Relaxed structures from a DFT study of Ru(acac)2 adsorbed on Ru/Si-terminated CsCl-type RuSi(110)

They can include metastable forms and reference structures, such as a clean host or a free molecule. Learned potentials proposed many of the starting structures, and made any amorphous part.

A slab (C10H14O4Ru57Si56), relaxed in rev-vdW-DF2 with the first 56 atoms held:
141
Lattice="14.3579 0 0 -4.786 11.8446 0 0 0 25" pbc="T T F"
Si 3.59 0 6
Si 10.768 0 6
Ru 1.196 0.846 6
Ru 8.375 0.846 6
Si 5.982 1.692 6
Si 13.161 1.692 6
Ru 3.59 2.538 6
Ru 10.768 2.538 6
Si 1.196 3.384 6
Si 8.375 3.384 6
Ru -1.196 4.23 6
Ru 5.982 4.23 6
Si 3.59 5.076 6
Si 10.768 5.076 6
Ru 1.196 5.922 6
Ru 8.375 5.922 6
Si -1.196 6.768 6
Si 5.982 6.768 6
Ru 3.59 7.614 6
Ru 10.768 7.614 6
Si 1.197 8.46 6
Si 8.375 8.46 6
Ru -1.196 9.306 6
Ru 5.982 9.306 6
Si -3.59 10.152 6
Si 3.59 10.152 6
Ru 1.197 10.999 6
Ru 8.375 10.999 6
Si 0 0 8.072
Si 7.179 0 8.072
Ru 4.786 0.846 8.072
Ru 11.965 0.846 8.072
Si 2.393 1.692 8.072
Si 9.572 1.692 8.072
Ru 0 2.538 8.072
Ru 7.179 2.538 8.072
Si 4.786 3.384 8.072
Si 11.965 3.384 8.072
Ru 2.393 4.23 8.072
Ru 9.572 4.23 8.072
Si 0 5.076 8.072
Si 7.179 5.076 8.072
Ru -2.393 5.922 8.072
Ru 4.786 5.922 8.072
Si 2.393 6.768 8.072
Si 9.572 6.768 8.072
Ru 0 7.614 8.072
Ru 7.179 7.614 8.072
Si -2.393 8.46 8.072
Si 4.786 8.46 8.072
Ru 2.393 9.306 8.072
Ru 9.572 9.306 8.072
Si 0 10.152 8.072
Si 7.179 10.152 8.072
Ru -2.393 10.999 8.072
Ru 4.786 10.999 8.072
Ru 1.204 0.852 10.081
Ru 8.385 0.855 10.085
Ru 3.573 2.572 10.107
Ru 10.745 2.59 10.127
Ru -1.196 4.23 10.089
Ru 5.983 4.23 10.12
Ru 1.221 5.87 10.127
Ru 8.392 5.888 10.107
Ru 3.58 7.606 10.085
Ru 10.761 7.608 10.081
Ru -1.197 9.307 10.074
Ru 5.971 9.304 10.08
Ru 1.208 11.001 10.08
Ru 8.376 10.998 10.074
Si 5.983 1.681 10.178
Si 13.162 1.692 10.171
Si 1.194 3.381 10.22
Si 8.375 3.385 10.225
Si 3.591 5.075 10.226
Si 10.772 5.079 10.22
Si -1.196 6.769 10.171
Si 5.982 6.779 10.178
Si 1.192 8.47 10.179
Si 8.377 8.474 10.172
Si -3.589 10.153 10.177
Si 3.59 10.152 10.179
Si -1.198 11.832 10.172
Si 5.987 11.835 10.179
Ru 4.76 0.832 12.098
Ru 11.978 0.844 12.108
Ru -0.027 2.514 12.125
Ru 7.185 2.466 12.134
Ru -2.365 5.947 12.125
Ru 4.781 5.994 12.134
Ru -0.013 7.616 12.109
Ru 7.205 7.629 12.098
Ru 2.389 9.316 12.12
Ru 9.581 9.322 12.116
Ru -2.401 10.983 12.116
Ru 4.79 10.989 12.12
Si 2.361 1.652 12.199
Si 9.608 1.663 12.19
Si 2.358 6.797 12.191
Si 9.604 6.809 12.198
Si 4.835 3.4 12.258
Si 11.97 3.394 12.281
Ru 2.425 4.218 12.269
Ru 9.542 4.242 12.268
Si -0.004 5.067 12.282
Si 7.132 5.061 12.257
Si -2.389 8.475 12.332
Si 4.807 8.493 12.275
Si -0.013 10.14 12.313
Si 7.192 10.165 12.313
Si 2.373 11.812 12.274
Si 9.569 11.83 12.332
Ru 5.986 4.23 14.329
C 2.683 4.102 14.686
C 9.289 4.355 14.683
O 7.416 2.85 14.832
O 4.556 5.609 14.832
O 4.657 2.742 14.918
H 1.623 4.065 14.948
H 10.351 4.392 14.944
O 7.317 5.717 14.918
C 3.396 2.89 15.007
C 8.666 3.086 14.952
C 3.305 5.372 14.954
C 8.578 5.568 15.005
H 9.085 0.993 15.202
H 1.583 1.736 15.246
H 10.544 2.043 15.219
H 1.427 6.415 15.221
H 2.887 7.464 15.204
H 3.108 0.782 15.28
H 10.398 6.709 15.261
H 8.882 7.677 15.252
C 9.489 1.966 15.516
C 2.483 6.492 15.518
C 2.633 1.728 15.572
C 9.343 6.731 15.567
H 9.433 2.019 16.617
H 2.539 6.438 16.619
H 2.654 1.801 16.673
H 9.298 6.675 16.668

A slab (C10H14O4Ru57Si56), relaxed in rev-vdW-DF2 with the first 56 atoms held:
141
Lattice="14.3579 0 0 -4.786 11.8446 0 0 0 25" pbc="T T F"
Si 3.59 0 6
Si 10.768 0 6
Ru 1.196 0.846 6
Ru 8.375 0.846 6
Si 5.982 1.692 6
Si 13.161 1.692 6
Ru 3.59 2.538 6
Ru 10.768 2.538 6
Si 1.196 3.384 6
Si 8.375 3.384 6
Ru -1.196 4.23 6
Ru 5.982 4.23 6
Si 3.59 5.076 6
Si 10.768 5.076 6
Ru 1.196 5.922 6
Ru 8.375 5.922 6
Si -1.196 6.768 6
Si 5.982 6.768 6
Ru 3.59 7.614 6
Ru 10.768 7.614 6
Si 1.197 8.46 6
Si 8.375 8.46 6
Ru -1.196 9.306 6
Ru 5.982 9.306 6
Si -3.59 10.152 6
Si 3.59 10.152 6
Ru 1.197 10.999 6
Ru 8.375 10.999 6
Si 0 0 8.072
Si 7.179 0 8.072
Ru 4.786 0.846 8.072
Ru 11.965 0.846 8.072
Si 2.393 1.692 8.072
Si 9.572 1.692 8.072
Ru 0 2.538 8.072
Ru 7.179 2.538 8.072
Si 4.786 3.384 8.072
Si 11.965 3.384 8.072
Ru 2.393 4.23 8.072
Ru 9.572 4.23 8.072
Si 0 5.076 8.072
Si 7.179 5.076 8.072
Ru -2.393 5.922 8.072
Ru 4.786 5.922 8.072
Si 2.393 6.768 8.072
Si 9.572 6.768 8.072
Ru 0 7.614 8.072
Ru 7.179 7.614 8.072
Si -2.393 8.46 8.072
Si 4.786 8.46 8.072
Ru 2.393 9.306 8.072
Ru 9.572 9.306 8.072
Si 0 10.152 8.072
Si 7.179 10.152 8.072
Ru -2.393 10.999 8.072
Ru 4.786 10.999 8.072
Ru 1.195 0.838 10.08
Ru 8.384 0.853 10.079
Ru 3.593 2.536 10.083
Ru 10.806 2.499 10.128
Ru -1.2 4.232 10.083
Ru 5.945 4.269 10.128
Ru 1.198 5.93 10.08
Ru 8.366 5.915 10.08
Ru 3.617 7.583 10.105
Ru 10.763 7.61 10.079
Ru -1.196 9.306 10.083
Ru 5.982 9.306 10.12
Ru 1.202 11.003 10.079
Ru 8.348 11.03 10.105
Si 3.592 0.002 10.182
Si 10.768 0.001 10.225
Si 5.979 1.688 10.178
Si 13.165 1.694 10.22
Si 1.196 3.384 10.161
Si 8.375 3.384 10.177
Si 3.586 5.074 10.22
Si 10.772 5.08 10.178
Si -1.199 6.766 10.182
Si 5.983 6.767 10.225
Si 1.184 8.459 10.174
Si 8.387 8.458 10.175
Si -3.577 10.154 10.174
Si 3.578 10.155 10.175
Ru 4.786 0.838 12.122
Ru 7.158 2.53 12.112
Ru 0.033 2.563 12.116
Ru 2.36 4.205 12.116
Ru 9.592 4.238 12.112
Ru -2.393 5.93 12.122
Ru -0.022 7.608 12.124
Ru 7.25 7.586 12.129
Ru 2.378 9.281 12.097
Ru 9.586 9.332 12.097
Ru -2.371 11.005 12.124
Ru 4.715 11.027 12.129
Si 0.049 0.026 12.197
Si 9.546 1.731 12.19
Si 7.204 5.037 12.19
Si 2.344 6.742 12.197
Ru 11.964 0.814 12.27
Si 2.407 1.685 12.343
Si 4.751 3.362 12.276
Si 12 3.406 12.276
Si -0.014 5.083 12.343
Ru 4.787 5.954 12.269
Si 9.62 6.788 12.284
Si -2.394 8.473 12.304
Si 4.825 8.493 12.259
Si 0.001 10.14 12.304
Si 7.14 10.12 12.259
Si 2.345 11.825 12.283
Ru 5.982 9.306 14.324
C 11.977 0.538 14.683
C 4.771 6.23 14.682
O 6.809 7.502 14.838
O 5.154 11.11 14.838
H 12.363 1.528 14.943
H 4.386 5.24 14.941
O 4.139 8.541 14.926
O 7.825 10.072 14.926
C 10.575 0.368 14.957
C 6.174 6.4 14.956
C 3.862 7.302 15.009
C 8.101 11.312 15.009
H 0.218 0.798 15.235
H 8.739 1.456 15.194
H 10.215 2.485 15.229
H 6.537 4.283 15.221
H 8.011 5.315 15.199
H 2.172 5.973 15.232
H 1.779 7.728 15.298
H -4.172 10.888 15.293
C 9.787 1.515 15.52
C 6.961 5.252 15.518
C 2.514 6.96 15.574
C 9.45 11.653 15.573
H 9.808 1.439 16.62
H 6.933 5.323 16.62
H 2.594 6.937 16.674
H 9.371 11.672 16.674

A slab (C10H14O4Ru57Si56), relaxed in rev-vdW-DF2 with the first 56 atoms held:
141
Lattice="14.3579 0 0 -4.786 11.8446 0 0 0 25" pbc="T T F"
Si 3.59 0 6
Si 10.768 0 6
Ru 1.196 0.846 6
Ru 8.375 0.846 6
Si 5.982 1.692 6
Si 13.161 1.692 6
Ru 3.59 2.538 6
Ru 10.768 2.538 6
Si 1.196 3.384 6
Si 8.375 3.384 6
Ru -1.196 4.23 6
Ru 5.982 4.23 6
Si 3.59 5.076 6
Si 10.768 5.076 6
Ru 1.196 5.922 6
Ru 8.375 5.922 6
Si -1.196 6.768 6
Si 5.982 6.768 6
Ru 3.59 7.614 6
Ru 10.768 7.614 6
Si 1.197 8.46 6
Si 8.375 8.46 6
Ru -1.196 9.306 6
Ru 5.982 9.306 6
Si -3.59 10.152 6
Si 3.59 10.152 6
Ru 1.197 10.999 6
Ru 8.375 10.999 6
Si 0 0 8.072
Si 7.179 0 8.072
Ru 4.786 0.846 8.072
Ru 11.965 0.846 8.072
Si 2.393 1.692 8.072
Si 9.572 1.692 8.072
Ru 0 2.538 8.072
Ru 7.179 2.538 8.072
Si 4.786 3.384 8.072
Si 11.965 3.384 8.072
Ru 2.393 4.23 8.072
Ru 9.572 4.23 8.072
Si 0 5.076 8.072
Si 7.179 5.076 8.072
Ru -2.393 5.922 8.072
Ru 4.786 5.922 8.072
Si 2.393 6.768 8.072
Si 9.572 6.768 8.072
Ru 0 7.614 8.072
Ru 7.179 7.614 8.072
Si -2.393 8.46 8.072
Si 4.786 8.46 8.072
Ru 2.393 9.306 8.072
Ru 9.572 9.306 8.072
Si 0 10.152 8.072
Si 7.179 10.152 8.072
Ru -2.393 10.999 8.072
Ru 4.786 10.999 8.072
Ru 1.217 0.843 10.101
Ru 8.381 0.848 10.093
Ru 3.62 2.508 10.114
Ru 10.798 2.481 10.133
Ru -1.2 4.22 10.087
Ru 5.98 4.228 10.081
Ru 1.184 5.924 10.075
Ru 8.379 5.927 10.069
Ru 3.595 7.615 10.073
Ru 10.796 7.617 10.071
Ru -1.198 9.337 10.102
Ru 5.993 9.315 10.077
Ru 1.177 11.048 10.12
Ru 8.354 11.056 10.143
Si 3.579 0.006 10.226
Si 10.762 0.002 10.224
Si 5.989 1.694 10.219
Si 13.166 1.685 10.229
Si 1.196 3.387 10.167
Si 8.372 3.386 10.169
Si 3.592 5.091 10.168
Si 10.761 5.092 10.179
Si -1.197 6.767 10.176
Si 5.98 6.764 10.178
Si 1.203 8.449 10.178
Si 8.371 8.439 10.156
Si -3.592 10.153 10.194
Si 3.59 10.153 10.165
Ru 0.015 2.567 12.121
Ru 7.203 2.567 12.124
Ru 9.552 4.23 12.105
Ru 2.408 4.257 12.088
Ru -2.392 5.921 12.121
Ru 4.787 5.93 12.117
Ru -0.006 7.611 12.116
Ru 7.166 7.597 12.111
Ru 9.539 9.241 12.086
Ru 2.416 9.304 12.106
Ru 4.76 10.969 12.126
Si 4.812 3.419 12.205
Si 11.93 3.42 12.164
Si 0.054 10.114 12.171
Si 7.132 10.102 12.173
Ru -2.398 10.965 12.174
Si 7.186 0.009 12.28
Ru 4.769 0.836 12.263
Si 2.372 1.729 12.258
Si 9.554 1.681 12.285
Si 0.016 5.098 12.254
Si 7.177 5.09 12.334
Si 9.549 6.728 12.335
Si 2.4 6.788 12.312
Si -2.424 8.428 12.256
Si 4.782 8.435 12.336
Ru 11.988 0.862 12.361
Si 9.58 11.767 12.404
O 9.308 11.587 14.245
Ru 1.298 1.133 14.34
C 12.724 0.032 14.397
C 12.26 1.375 14.583
O -2.209 11.384 14.645
C 4.571 0.899 14.674
H 7.496 9.787 14.811
C -0.94 11.516 14.839
H 5.629 0.827 14.938
O -0.012 2.561 14.933
H 11.235 1.446 14.958
C 3.978 2.164 15.034
O 2.731 2.414 15.005
C 13.071 2.506 14.968
H -0.705 9.386 15.042
H 5.891 3.153 15.23
H 11.351 3.79 15.231
H 0.83 10.312 15.171
C 7.262 10.789 15.196
H 6.171 10.923 15.205
H 4.458 4.233 15.342
H -1.412 4.61 15.349
C -0.244 10.315 15.405
C 4.859 3.242 15.597
C 12.388 3.692 15.582
H 7.643 10.846 16.232
H -0.359 10.348 16.503
H 4.87 3.146 16.696
H 12.375 3.566 16.679

A slab (C10H14O4Ru57Si56), relaxed in rev-vdW-DF2 with the first 56 atoms held:
141
Lattice="14.3579 0 0 -4.786 11.8446 0 0 0 25" pbc="T T F"
Si 3.59 0 6
Si 10.768 0 6
Ru 1.196 0.846 6
Ru 8.375 0.846 6
Si 5.982 1.692 6
Si 13.161 1.692 6
Ru 3.59 2.538 6
Ru 10.768 2.538 6
Si 1.196 3.384 6
Si 8.375 3.384 6
Ru -1.196 4.23 6
Ru 5.982 4.23 6
Si 3.59 5.076 6
Si 10.768 5.076 6
Ru 1.196 5.922 6
Ru 8.375 5.922 6
Si -1.196 6.768 6
Si 5.982 6.768 6
Ru 3.59 7.614 6
Ru 10.768 7.614 6
Si 1.197 8.46 6
Si 8.375 8.46 6
Ru -1.196 9.306 6
Ru 5.982 9.306 6
Si -3.59 10.152 6
Si 3.59 10.152 6
Ru 1.197 10.999 6
Ru 8.375 10.999 6
Si 0 0 8.072
Si 7.179 0 8.072
Ru 4.786 0.846 8.072
Ru 11.965 0.846 8.072
Si 2.393 1.692 8.072
Si 9.572 1.692 8.072
Ru 0 2.538 8.072
Ru 7.179 2.538 8.072
Si 4.786 3.384 8.072
Si 11.965 3.384 8.072
Ru 2.393 4.23 8.072
Ru 9.572 4.23 8.072
Si 0 5.076 8.072
Si 7.179 5.076 8.072
Ru -2.393 5.922 8.072
Ru 4.786 5.922 8.072
Si 2.393 6.768 8.072
Si 9.572 6.768 8.072
Ru 0 7.614 8.072
Ru 7.179 7.614 8.072
Si -2.393 8.46 8.072
Si 4.786 8.46 8.072
Ru 2.393 9.306 8.072
Ru 9.572 9.306 8.072
Si 0 10.152 8.072
Si 7.179 10.152 8.072
Ru -2.393 10.999 8.072
Ru 4.786 10.999 8.072
Ru 1.173 0.877 10.104
Ru 8.363 0.855 10.061
Ru 3.584 2.534 10.081
Ru 10.783 2.539 10.073
Ru -1.158 4.189 10.127
Ru 5.979 4.231 10.077
Ru 1.185 5.92 10.083
Ru 8.373 5.917 10.061
Ru 3.588 7.62 10.055
Ru 10.769 7.62 10.086
Ru -1.196 9.305 10.08
Ru 1.196 10.999 10.085
Ru 8.381 10.997 10.092
Si 3.602 0.004 10.176
Si 10.747 0.01 10.173
Si 5.979 1.699 10.173
Si 13.176 1.691 10.212
Si 1.2 3.384 10.228
Si 8.373 3.381 10.164
Si 3.582 5.086 10.159
Si 10.765 5.081 10.164
Si -1.187 6.777 10.181
Si 5.987 6.766 10.222
Si 8.401 8.438 10.204
Si 1.204 8.454 10.178
Ru 5.989 9.289 10.205
Si -3.576 10.155 10.181
Si 3.587 10.157 10.217
Ru 4.806 0.856 12.122
Ru 11.934 0.862 12.097
Ru 7.16 2.554 12.115
Ru 9.577 4.209 12.104
Ru 2.419 4.255 12.122
Ru -2.379 5.928 12.106
Ru 4.738 5.912 12.105
Ru 0.004 7.625 12.126
Ru 2.377 9.278 12.122
Ru 9.626 9.304 12.132
Ru -2.378 11.031 12.105
Ru 4.711 11.152 12.124
Si 2.441 1.72 12.223
Si 9.522 1.738 12.243
Si 11.95 3.424 12.166
Si 7.156 5.015 12.245
Si 9.622 6.73 12.224
Ru 7.292 7.477 12.195
Si 7.213 10.099 12.197
Ru 0.008 2.498 12.277
Si 4.79 3.385 12.348
Si 0.042 5.106 12.281
Si -2.353 8.474 12.287
Si 0 10.172 12.312
Si 2.363 11.837 12.275
Si 9.529 11.797 12.287
Si 2.399 6.781 12.375
Si 4.699 8.387 12.477
O 6.216 10.248 13.737
C 5.648 8.965 14.169
C 6.719 7.919 14.342
Ru 8.193 11.036 14.259
O 12.178 1.026 14.639
C -0.072 2.182 14.725
H 6.274 6.973 14.676
C 12.865 2.094 14.873
C 8.026 8.106 14.892
O 8.74 9.185 14.886
H 0.355 3.151 14.998
H 11.075 3.275 15.027
C 0.76 1.061 15.085
O -4.39 11.685 15.052
H 12.598 4.206 15.249
H 4.024 9.977 15.169
H 2.818 0.523 15.346
H 2.52 2.296 15.316
H 9.758 6.901 15.322
C 12.095 3.247 15.439
H 8.207 5.997 15.375
C 4.791 9.218 15.391
C 2.127 1.323 15.644
C 8.695 6.955 15.598
H 4.278 8.291 15.687
H 5.41 9.564 16.238
H 12.017 3.104 16.531
H 2.06 1.327 16.745
H 8.643 7.139 16.684
